Relaxed structures from a DFT study of the ligand transfer F* + BCl3 → Cl* + BFCl2, which hands Cl to a top Al atom (originally bonded to 4 F and 2 O) on amorphous AlOF

They can include metastable forms and reference structures, such as a clean host or a free molecule. Learned potentials proposed many of the starting structures, and made any amorphous part.

A slab (36 Al, 36 F and 36 O atoms), relaxed in r2SCAN+rVV10 with the first 50 atoms held:
108
Lattice="11.8 0 0 0 11.8 0 0 0 25" pbc="T T F"
F 10.697 7.894 6
F 9.956 0.698 6.312
F 0.081 10.541 6.388
F 7.578 2.884 6.626
F 10.168 3.12 6.922
Al 11.182 9.065 7.038
F 0.736 4.896 7.112
F 4.406 11.67 7.09
F 0.494 1.266 7.216
F 5.581 4.692 7.21
Al 8.903 1.732 7.39
Al 10.992 11.716 7.613
F 3.149 5.864 7.743
O 7.801 0.434 7.751
O 10.007 10.14 7.834
Al 11.315 3.894 7.93
F 7.989 8.231 7.868
F 2.638 10.022 7.952
Al 6.657 3.512 8.078
O 0.449 8.503 8.326
O 5.63 2.116 8.474
Al 1.987 4.706 8.517
Al 3.735 11.307 8.586
O 10.121 1.186 8.706
Al 4.669 5.369 8.722
Al 6.506 0.613 8.793
F 8.25 3.054 8.789
O 0.904 3.211 8.783
F 10.396 4.955 8.819
Al 1.187 1.349 8.881
O 0.516 11.398 8.9
O 2.969 1.115 9.017
O 3.532 3.892 8.958
O 5.281 7.063 9.12
Al 8.951 9.459 9.069
Al 6.886 7.761 9.151
Al 1.305 9.852 9.228
F 1.041 6.029 9.378
O 5.343 11.234 9.398
Al 4.187 2.355 9.492
O 6.14 4.533 9.494
Al 11.675 7.544 9.806
O 9.956 8.141 9.762
O 7.263 9.385 9.835
O 7.86 6.577 10.014
F 2.766 10.49 10.148
Al 9.255 0.782 10.188
F 3.42 5.972 10.242
F 9.342 10.8 10.253
O 7.462 0.971 10.381
F 0.8 1.444 10.612
O 0.752 8.884 10.708
Al 5.929 10.291 10.817
Al 6.999 5.257 10.9
Al 4.44 7.226 10.893
O 4.89 8.91 11.006
O 4.965 2.037 11.077
Al 9.28 7.047 11.059
O 11.006 6.38 11.154
Al 6.716 2.129 11.53
F 2.433 3.43 11.523
O 10.044 1.216 11.622
O 7.484 3.699 11.727
O 5.583 6.07 11.686
F -0.001 3.496 11.752
O 4.722 11.151 12.004
F 2.666 1.088 12.156
Al 1.146 2.146 12.163
Al 11.646 5.181 12.249
O 3.223 7.785 12.227
O 8.255 5.948 12.298
Al 3.754 9.602 12.291
O 9.201 8.202 12.434
Al 0.651 9.355 12.388
F 6.958 9.903 12.392
Al 4.534 1.046 12.611
O 2.116 10.245 12.843
Al 10.596 0.242 12.894
O 1.442 5.414 12.935
O 10.984 10.237 12.879
O 6.377 1.268 13.064
Al 2.85 4.145 13.122
O 0.455 0.833 13.206
F 10.291 4.727 13.228
Al 8.335 4.419 13.279
F 0.708 7.866 13.256
Al 9.294 9.734 13.34
F 4.109 2.881 13.356
Al 5.456 5.996 13.431
Al 2.393 6.854 13.484
O 8.991 11.512 13.64
F 1.649 2.982 13.744
O 3.79 5.531 13.682
Al 8.193 7.259 13.663
F 6.548 4.731 13.945
O 6.374 7.437 13.877
F 4.695 9.356 13.867
Al 1.905 11.706 13.857
F 8.614 2.92 14.004
Al 6.463 9.252 14.037
F 3.596 0.449 14.151
Al 7.504 0.566 14.249
O 8.201 8.93 14.499
F 8.651 5.916 14.682
F 6.506 10.902 14.69
F 2.509 7.462 15.023
F 1.381 11.259 15.354
F 7.647 1.18 15.763

A slab (36 Al, 1 B, 3 Cl, 36 F and 36 O atoms), relaxed in r2SCAN+rVV10 with the first 50 atoms held:
112
Lattice="11.8 0 0 0 11.8 0 0 0 25" pbc="T T F"
F 10.697 7.894 6
F 9.956 0.698 6.312
F 0.081 10.541 6.388
F 7.578 2.884 6.626
F 10.168 3.12 6.922
Al 11.182 9.065 7.038
F 0.736 4.896 7.112
F 4.406 11.67 7.09
F 0.494 1.266 7.216
F 5.581 4.692 7.21
Al 8.903 1.732 7.39
Al 10.992 11.716 7.613
F 3.149 5.864 7.743
O 7.801 0.434 7.751
O 10.007 10.14 7.834
Al 11.315 3.894 7.93
F 7.989 8.231 7.868
F 2.638 10.022 7.952
Al 6.657 3.512 8.078
O 0.449 8.503 8.326
O 5.63 2.116 8.474
Al 1.987 4.706 8.517
Al 3.735 11.307 8.586
O 10.121 1.186 8.706
Al 4.669 5.369 8.722
Al 6.506 0.613 8.793
F 8.25 3.054 8.789
O 0.904 3.211 8.783
F 10.396 4.955 8.819
Al 1.187 1.349 8.881
O 0.516 11.398 8.9
O 2.969 1.115 9.017
O 3.532 3.892 8.958
O 5.281 7.063 9.12
Al 8.951 9.459 9.069
Al 6.886 7.761 9.151
Al 1.305 9.852 9.228
F 1.041 6.029 9.378
O 5.343 11.234 9.398
Al 4.187 2.355 9.492
O 6.14 4.533 9.494
Al 11.675 7.544 9.806
O 9.956 8.141 9.762
O 7.263 9.385 9.835
O 7.86 6.577 10.014
F 2.766 10.49 10.148
Al 9.255 0.782 10.188
F 3.42 5.972 10.242
F 9.342 10.8 10.253
O 7.462 0.971 10.381
F 0.759 1.454 10.582
O 0.731 8.898 10.716
Al 5.92 10.282 10.81
Al 6.992 5.263 10.899
Al 4.432 7.227 10.888
O 4.868 8.912 10.987
O 4.981 2.055 11.058
Al 9.281 7.041 11.054
O 10.996 6.364 11.153
Al 6.717 2.144 11.51
F 2.424 3.477 11.499
O 10.023 1.19 11.661
O 7.485 3.705 11.723
O 5.572 6.072 11.681
F 0.002 3.473 11.757
F 2.728 1.135 11.995
O 4.72 11.151 12
Al 1.186 2.123 12.12
Al 11.621 5.151 12.247
O 3.223 7.777 12.228
O 8.231 5.954 12.296
Al 3.744 9.596 12.281
O 9.214 8.182 12.438
Al 0.626 9.374 12.4
F 6.901 9.866 12.397
Al 4.489 1.06 12.551
O 2.12 10.223 12.849
Al 10.583 0.306 13.027
O 1.405 5.411 12.952
O 10.99 10.256 12.978
O 0.548 0.775 13.112
O 6.335 1.286 13.054
Al 2.824 4.153 13.113
F 10.24 4.671 13.199
F 0.697 7.869 13.245
F 4.101 2.901 13.326
Al 8.303 4.432 13.282
Al 9.307 9.702 13.341
Al 5.418 5.996 13.422
Al 2.363 6.859 13.48
O 8.871 11.431 13.494
F 1.653 2.957 13.717
O 3.758 5.535 13.681
Al 8.172 7.249 13.654
F 6.505 4.737 13.935
O 6.347 7.422 13.882
F 4.678 9.359 13.873
Al 1.881 11.651 13.887
Al 6.439 9.222 14.037
F 3.537 0.488 14.091
Al 7.452 0.453 14.087
F 8.45 2.951 14.069
O 8.173 8.912 14.485
F 8.629 5.899 14.673
F 6.467 10.906 14.712
F 2.492 7.472 15.018
Cl 10.601 1.36 15.256
F 1.412 11.215 15.401
F 7.886 1.072 15.669
B 9.215 0.901 16.481
Cl 9.304 10.963 16.907
Cl 9.141 2.088 17.794

A slab (36 Al, 1 B, 3 Cl, 36 F and 36 O atoms), relaxed in r2SCAN+rVV10 with the first 50 atoms held:
112
Lattice="11.8 0 0 0 11.8 0 0 0 25" pbc="T T F"
F 10.697 7.894 6
F 9.956 0.698 6.312
F 0.081 10.541 6.388
F 7.578 2.884 6.626
F 10.168 3.12 6.922
Al 11.182 9.065 7.038
F 0.736 4.896 7.112
F 4.406 11.67 7.09
F 0.494 1.266 7.216
F 5.581 4.692 7.21
Al 8.903 1.732 7.39
Al 10.992 11.716 7.613
F 3.149 5.864 7.743
O 7.801 0.434 7.751
O 10.007 10.14 7.834
Al 11.315 3.894 7.93
F 7.989 8.231 7.868
F 2.638 10.022 7.952
Al 6.657 3.512 8.078
O 0.449 8.503 8.326
O 5.63 2.116 8.474
Al 1.987 4.706 8.517
Al 3.735 11.307 8.586
O 10.121 1.186 8.706
Al 4.669 5.369 8.722
Al 6.506 0.613 8.793
F 8.25 3.054 8.789
O 0.904 3.211 8.783
F 10.396 4.955 8.819
Al 1.187 1.349 8.881
O 0.516 11.398 8.9
O 2.969 1.115 9.017
O 3.532 3.892 8.958
O 5.281 7.063 9.12
Al 8.951 9.459 9.069
Al 6.886 7.761 9.151
Al 1.305 9.852 9.228
F 1.041 6.029 9.378
O 5.343 11.234 9.398
Al 4.187 2.355 9.492
O 6.14 4.533 9.494
Al 11.675 7.544 9.806
O 9.956 8.141 9.762
O 7.263 9.385 9.835
O 7.86 6.577 10.014
F 2.766 10.49 10.148
Al 9.255 0.782 10.188
F 3.42 5.972 10.242
F 9.342 10.8 10.253
O 7.462 0.971 10.381
F 0.797 1.447 10.612
O 0.761 8.88 10.703
Al 5.931 10.289 10.817
Al 6.998 5.257 10.899
Al 4.439 7.227 10.89
O 4.885 8.912 10.998
O 4.965 2.036 11.081
Al 9.281 7.058 11.07
O 11.003 6.382 11.155
Al 6.721 2.127 11.53
F 2.422 3.421 11.527
O 10.023 1.22 11.631
O 7.485 3.699 11.728
O 5.575 6.062 11.681
F 11.785 3.502 11.76
O 4.72 11.153 11.999
F 2.652 1.08 12.182
Al 1.129 2.152 12.165
O 3.228 7.783 12.227
Al 11.639 5.189 12.258
O 8.243 5.953 12.299
Al 3.755 9.601 12.288
Al 0.663 9.356 12.38
F 6.938 9.896 12.387
O 9.228 8.193 12.475
Al 4.548 1.041 12.615
O 2.122 10.249 12.842
Al 10.591 0.232 12.886
O 1.44 5.41 12.936
O 11.001 10.243 12.851
O 6.391 1.261 13.064
Al 2.844 4.142 13.124
O 0.444 0.838 13.203
F 10.279 4.741 13.235
F 0.722 7.856 13.231
Al 8.325 4.421 13.279
F 4.106 2.883 13.356
Al 5.442 5.992 13.424
Al 9.362 9.699 13.439
Al 2.39 6.856 13.482
O 3.78 5.528 13.689
Al 8.167 7.259 13.657
O 9.016 11.486 13.679
F 1.642 2.982 13.75
Al 1.922 11.731 13.829
F 6.536 4.73 13.941
O 6.35 7.438 13.861
F 4.682 9.364 13.869
F 8.612 2.932 14.018
Al 6.45 9.254 14.024
F 3.625 0.449 14.151
Al 7.515 0.548 14.252
O 8.168 8.914 14.515
F 8.62 5.923 14.69
F 6.503 10.899 14.691
F 2.519 7.484 15.015
F 1.414 11.314 15.346
F 7.651 1.173 15.764
Cl 11.145 9.132 15.829
Cl 11.492 6.153 16.137
B 10.648 7.608 16.562
Cl 9.35 7.594 17.702

A slab (36 Al, 1 B, 3 Cl, 36 F and 36 O atoms), relaxed in r2SCAN+rVV10 with the first 50 atoms held:
112
Lattice="11.8 0 0 0 11.8 0 0 0 25" pbc="T T F"
F 10.697 7.894 6
F 9.956 0.698 6.312
F 0.081 10.541 6.388
F 7.578 2.884 6.626
F 10.168 3.12 6.922
Al 11.182 9.065 7.038
F 0.736 4.896 7.112
F 4.406 11.67 7.09
F 0.494 1.266 7.216
F 5.581 4.692 7.21
Al 8.903 1.732 7.39
Al 10.992 11.716 7.613
F 3.149 5.864 7.743
O 7.801 0.434 7.751
O 10.007 10.14 7.834
Al 11.315 3.894 7.93
F 7.989 8.231 7.868
F 2.638 10.022 7.952
Al 6.657 3.512 8.078
O 0.449 8.503 8.326
O 5.63 2.116 8.474
Al 1.987 4.706 8.517
Al 3.735 11.307 8.586
O 10.121 1.186 8.706
Al 4.669 5.369 8.722
Al 6.506 0.613 8.793
F 8.25 3.054 8.789
O 0.904 3.211 8.783
F 10.396 4.955 8.819
Al 1.187 1.349 8.881
O 0.516 11.398 8.9
O 2.969 1.115 9.017
O 3.532 3.892 8.958
O 5.281 7.063 9.12
Al 8.951 9.459 9.069
Al 6.886 7.761 9.151
Al 1.305 9.852 9.228
F 1.041 6.029 9.378
O 5.343 11.234 9.398
Al 4.187 2.355 9.492
O 6.14 4.533 9.494
Al 11.675 7.544 9.806
O 9.956 8.141 9.762
O 7.263 9.385 9.835
O 7.86 6.577 10.014
F 2.766 10.49 10.148
Al 9.255 0.782 10.188
F 3.42 5.972 10.242
F 9.342 10.8 10.253
O 7.462 0.971 10.381
F 0.798 1.439 10.611
O 0.751 8.884 10.708
Al 5.931 10.291 10.818
Al 6.996 5.259 10.902
Al 4.444 7.222 10.901
O 4.896 8.908 11.012
O 4.964 2.036 11.077
Al 9.28 7.046 11.056
O 11.003 6.378 11.152
Al 6.716 2.129 11.528
F 2.426 3.422 11.513
O 10.044 1.218 11.621
F 11.792 3.49 11.746
O 7.49 3.696 11.719
O 5.583 6.066 11.697
O 4.722 11.152 12.004
F 2.663 1.084 12.16
Al 1.141 2.143 12.16
Al 11.638 5.175 12.243
O 3.219 7.79 12.227
O 8.268 5.946 12.294
Al 3.756 9.601 12.294
O 9.203 8.207 12.425
Al 0.653 9.356 12.388
F 6.966 9.921 12.392
Al 4.534 1.046 12.611
O 2.117 10.247 12.845
Al 10.596 0.243 12.893
O 1.431 5.41 12.925
O 10.984 10.24 12.876
O 6.377 1.272 13.065
Al 2.845 4.142 13.107
O 0.454 0.833 13.208
F 10.285 4.716 13.228
Al 8.338 4.412 13.265
F 0.708 7.869 13.259
Al 9.295 9.738 13.334
F 4.103 2.88 13.352
Al 5.453 6.001 13.454
Al 2.387 6.846 13.473
O 3.779 5.53 13.647
Al 8.198 7.266 13.65
O 8.994 11.518 13.642
F 1.644 2.982 13.737
O 6.388 7.452 13.841
F 6.558 4.729 13.927
F 4.698 9.358 13.872
Al 1.908 11.709 13.855
F 8.607 2.918 14.007
Al 6.469 9.257 14.034
F 3.6 0.45 14.153
Al 7.506 0.57 14.247
O 8.208 8.936 14.496
F 8.649 5.93 14.684
F 6.511 10.907 14.692
F 2.502 7.425 15.027
F 1.386 11.267 15.356
F 7.653 1.179 15.767
Cl 5.087 6.118 16.541
Cl 7.168 4.003 17.089
B 6.686 5.658 17.129
Cl 7.731 6.907 17.735

A slab (36 Al, 1 Cl, 35 F and 36 O atoms), relaxed in r2SCAN+rVV10 with the first 50 atoms held:
108
Lattice="11.8 0 0 0 11.8 0 0 0 25" pbc="T T F"
F 10.697 7.894 6
F 9.956 0.698 6.312
F 0.081 10.541 6.388
F 7.578 2.884 6.626
F 10.168 3.12 6.922
Al 11.182 9.065 7.038
F 0.736 4.896 7.112
F 4.406 11.67 7.09
F 0.494 1.266 7.216
F 5.581 4.692 7.21
Al 8.903 1.732 7.39
Al 10.992 11.716 7.613
F 3.149 5.864 7.743
O 7.801 0.434 7.751
O 10.007 10.14 7.834
Al 11.315 3.894 7.93
F 7.989 8.231 7.868
F 2.638 10.022 7.952
Al 6.657 3.512 8.078
O 0.449 8.503 8.326
O 5.63 2.116 8.474
Al 1.987 4.706 8.517
Al 3.735 11.307 8.586
O 10.121 1.186 8.706
Al 4.669 5.369 8.722
Al 6.506 0.613 8.793
F 8.25 3.054 8.789
O 0.904 3.211 8.783
F 10.396 4.955 8.819
Al 1.187 1.349 8.881
O 0.516 11.398 8.9
O 2.969 1.115 9.017
O 3.532 3.892 8.958
O 5.281 7.063 9.12
Al 8.951 9.459 9.069
Al 6.886 7.761 9.151
Al 1.305 9.852 9.228
F 1.041 6.029 9.378
O 5.343 11.234 9.398
Al 4.187 2.355 9.492
O 6.14 4.533 9.494
Al 11.675 7.544 9.806
O 9.956 8.141 9.762
O 7.263 9.385 9.835
O 7.86 6.577 10.014
F 2.766 10.49 10.148
Al 9.255 0.782 10.188
F 3.42 5.972 10.242
F 9.342 10.8 10.253
O 7.462 0.971 10.381
F 0.815 1.429 10.61
O 0.749 8.886 10.707
Al 5.928 10.295 10.817
Al 6.987 5.268 10.893
Al 4.434 7.233 10.894
O 4.887 8.916 11.004
O 4.962 2.046 11.072
Al 9.277 7.06 11.073
O 10.999 6.384 11.164
Al 6.707 2.131 11.514
F 2.472 3.447 11.518
O 10.06 1.239 11.604
F 0.061 3.499 11.681
O 7.49 3.702 11.684
O 5.588 6.084 11.687
O 4.715 11.16 11.999
F 2.687 1.102 12.133
Al 1.179 2.148 12.149
Al 11.648 5.159 12.223
O 3.214 7.796 12.221
Al 3.746 9.613 12.285
O 8.268 5.955 12.366
O 9.18 8.24 12.419
Al 0.641 9.365 12.385
F 6.956 9.938 12.373
Al 4.532 1.053 12.61
O 2.108 10.254 12.841
Al 10.607 0.27 12.884
O 1.432 5.418 12.935
O 10.979 10.263 12.863
O 6.364 1.295 13.054
Al 2.862 4.158 13.12
F 10.254 4.562 13.096
O 0.47 0.848 13.202
Al 8.341 4.333 13.215
F 0.701 7.879 13.255
Al 9.28 9.784 13.317
F 4.114 2.891 13.365
Al 5.473 6.017 13.436
Al 2.385 6.863 13.479
O 9 11.564 13.628
F 1.654 2.994 13.729
O 3.798 5.549 13.672
Al 8.203 7.317 13.684
F 8.545 2.783 13.909
F 6.558 4.725 13.919
O 6.377 7.472 13.876
F 4.686 9.378 13.864
Al 1.892 11.7 13.872
Al 6.456 9.305 14.03
F 3.574 0.459 14.151
Al 7.527 0.648 14.241
O 8.187 9.006 14.481
F 6.501 10.965 14.654
F 2.503 7.466 15.02
Cl 8.923 5.911 15.204
F 1.353 11.249 15.362
F 7.634 1.201 15.785
